Relaxed surfaces of Mn2N2Li6OS (P4mm)

Miller indices refer to the conventional cell with roughly a = 3.5 Å, c = 10.1 Å. A slab's termination, or an adsorbate's site, needn't be the most stable one. Unless it was free, the lattice is the bulk crystal's, which may come from another functional.

A (102) slab (24 Li, 8 Mn, 8 N, 4 O and 4 S atoms), relaxed in r2SCAN with the first 24 atoms held:
48
Lattice="3.5388 0 0 0 12.4922 0 0 0 24.7322" pbc="T T F"
Li 0 0.897 10.056
Li 1.769 10.494 10.213
Li 1.769 4.378 10.302
Mn 0 7.441 10.26
S 1.769 2.136 10.908
N 1.769 8.395 10.917
O 0 11.434 10.858
N 0 5.49 11.066
Li 1.769 12.387 11.514
Mn 1.769 6.438 11.718
Li 0 9.492 11.671
Li 0 3.376 11.76
Li 0 11.385 12.972
Li 1.769 8.489 13.129
Li 1.769 2.373 13.218
Mn 0 5.436 13.176
S 1.769 0.131 13.824
N 1.769 6.39 13.833
O 0 9.429 13.775
N 0 3.485 13.982
Li 1.769 10.382 14.43
Mn 1.769 4.433 14.635
Li 0 7.487 14.587
Li 0 1.371 14.676
Li 1.769 6.533 7.215
Li 0 2.701 7.267
Mn 0 9.507 7.443
Li 1.769 12.313 7.458
S 1.769 4.169 7.725
O 0 0.87 8.102
N 1.769 10.355 8.091
N 0 7.533 8.16
Li 1.769 1.879 8.622
Li 0 5.39 8.684
Mn 1.769 8.426 8.81
Li 0 11.502 8.88
Li 1.769 6.542 15.897
Li 0 9.396 16.004
Li 1.769 0.247 16.121
Mn 0 3.448 16.094
O 0 7.434 16.571
N 1.769 4.391 16.682
N 0 1.516 16.847
S 1.769 10.573 17.02
Li 0 5.622 17.272
Mn 1.769 2.374 17.447
Li 1.769 8.243 17.386
Li 0 12.032 17.667

A (203) slab (42 Li, 14 Mn, 14 N, 7 O and 7 S atoms), relaxed in r2SCAN with the first 33 atoms held:
84
Lattice="3.5388 0 0 0 23.1637 0 0 0 25.9094" pbc="T T F"
Li 1.769 2.59 10.906
Li 0 14.172 10.906
N 0 18.855 11.33
Li 1.769 11.319 11.426
Li 0 22.901 11.426
S 1.769 15.508 11.595
Mn 0 8.296 11.858
O 0 12.332 11.949
Mn 1.769 19.878 11.858
Li 1.769 5.263 12.285
Li 0 16.845 12.285
N 1.769 9.325 12.389
Li 0 1.779 12.479
Li 1.769 13.361 12.479
N 0 6.462 12.903
Li 0 10.508 12.999
Li 1.769 22.09 12.999
S 1.769 3.115 13.168
Mn 1.769 7.485 13.431
Mn 0 19.067 13.431
O 0 23.103 13.521
Li 0 4.452 13.857
Li 1.769 16.034 13.857
N 1.769 20.096 13.961
Li 1.769 0.968 14.051
Li 0 12.55 14.051
N 0 17.233 14.476
Li 1.769 9.697 14.571
Li 0 21.279 14.571
S 1.769 13.886 14.74
Mn 0 6.674 15.003
Mn 1.769 18.256 15.003
O 0 10.71 15.094
Li 1.769 19.368 7.323
Mn 0 22.259 7.254
N 1.769 0.006 7.898
Li 0 15.561 7.883
S 1.769 17.077 8.126
N 0 20.409 8.197
Li 0 1.118 8.476
Li 1.769 12.775 8.465
Mn 0 10.005 8.803
Mn 1.769 21.373 8.75
Li 1.769 7.069 8.938
Li 0 18.445 8.873
O 0 13.881 8.969
N 1.769 10.917 9.341
Li 1.769 14.96 9.362
Li 0 3.457 9.583
S 1.769 4.83 9.804
N 0 8.142 9.761
Li 1.769 0.431 9.915
Li 0 12.16 9.985
Mn 1.769 9.107 10.301
Mn 0 20.643 10.301
O 0 1.612 10.413
Li 0 6.148 10.576
Li 1.769 17.656 10.563
N 1.769 21.705 10.85
Li 1.769 3.407 15.408
Li 0 15.265 15.438
N 1.769 7.616 15.524
Li 0 0.157 15.741
Li 1.769 11.749 15.752
N 0 4.792 15.95
Li 1.769 20.491 15.99
Li 0 9.033 16.087
Mn 1.769 5.64 16.417
O 0 21.48 16.548
S 1.769 1.448 16.607
Mn 0 17.494 16.577
Li 1.769 14.336 17.009
N 1.769 18.506 17.039
Li 0 2.961 17.062
Li 1.769 22.351 17.257
Li 0 11.049 17.396
Li 1.769 8.291 17.497
Li 0 19.783 17.478
N 0 15.691 17.574
O 0 9.249 17.961
Mn 1.769 16.615 18.062
S 1.769 12.35 18.228
Li 0 13.871 18.66
Li 1.769 10.048 18.819

A (101) slab (24 Li, 8 Mn, 8 N, 4 O and 4 S atoms), relaxed in r2SCAN with the first 17 atoms held:
48
Lattice="3.5388 0 0 0 10.8851 0 0 0 27.5491" pbc="T T F"
Li 1.769 6.175 11.347
N 0 7.451 11.786
Li 0 2.756 12.043
Mn 1.769 8.539 12.16
S 1.769 4.177 12.531
Li 1.769 0.008 12.969
Li 0 5.6 13.02
O 0 1.086 13.34
Li 1.769 2.18 13.716
Mn 0 7.964 13.833
N 1.769 9.059 14.21
Li 0 10.318 14.642
Li 1.769 5.025 14.694
N 0 6.3 15.132
Li 0 1.605 15.389
Mn 1.769 7.389 15.506
S 1.769 3.027 15.878
Mn 0 10.297 7.293
N 1.769 0.39 7.799
Li 1.769 7.46 7.791
Li 0 1.577 8.225
N 0 8.61 8.507
Mn 1.769 9.631 8.902
Li 0 4.019 8.958
S 1.769 5.387 8.958
Li 0 6.814 9.554
Li 1.769 1.096 9.762
O 0 2.308 10.049
Li 1.769 3.359 10.362
Mn 0 9.13 10.54
N 1.769 10.227 10.946
Li 0 0.555 11.409
Li 1.769 9.815 16.199
Li 0 4.51 16.366
O 0 10.876 16.585
Li 1.769 1.046 17.166
Mn 0 6.907 17.212
N 1.769 7.893 17.535
Li 0 9.391 17.858
Li 1.769 3.675 18.041
N 0 5.173 18.396
Mn 1.769 6.038 18.733
Li 0 0.656 19
Li 1.769 8.804 19.358
S 1.769 2.016 19.605
O 0 9.827 19.71
Li 0 3.58 19.791
Li 1.769 10.679 20.475
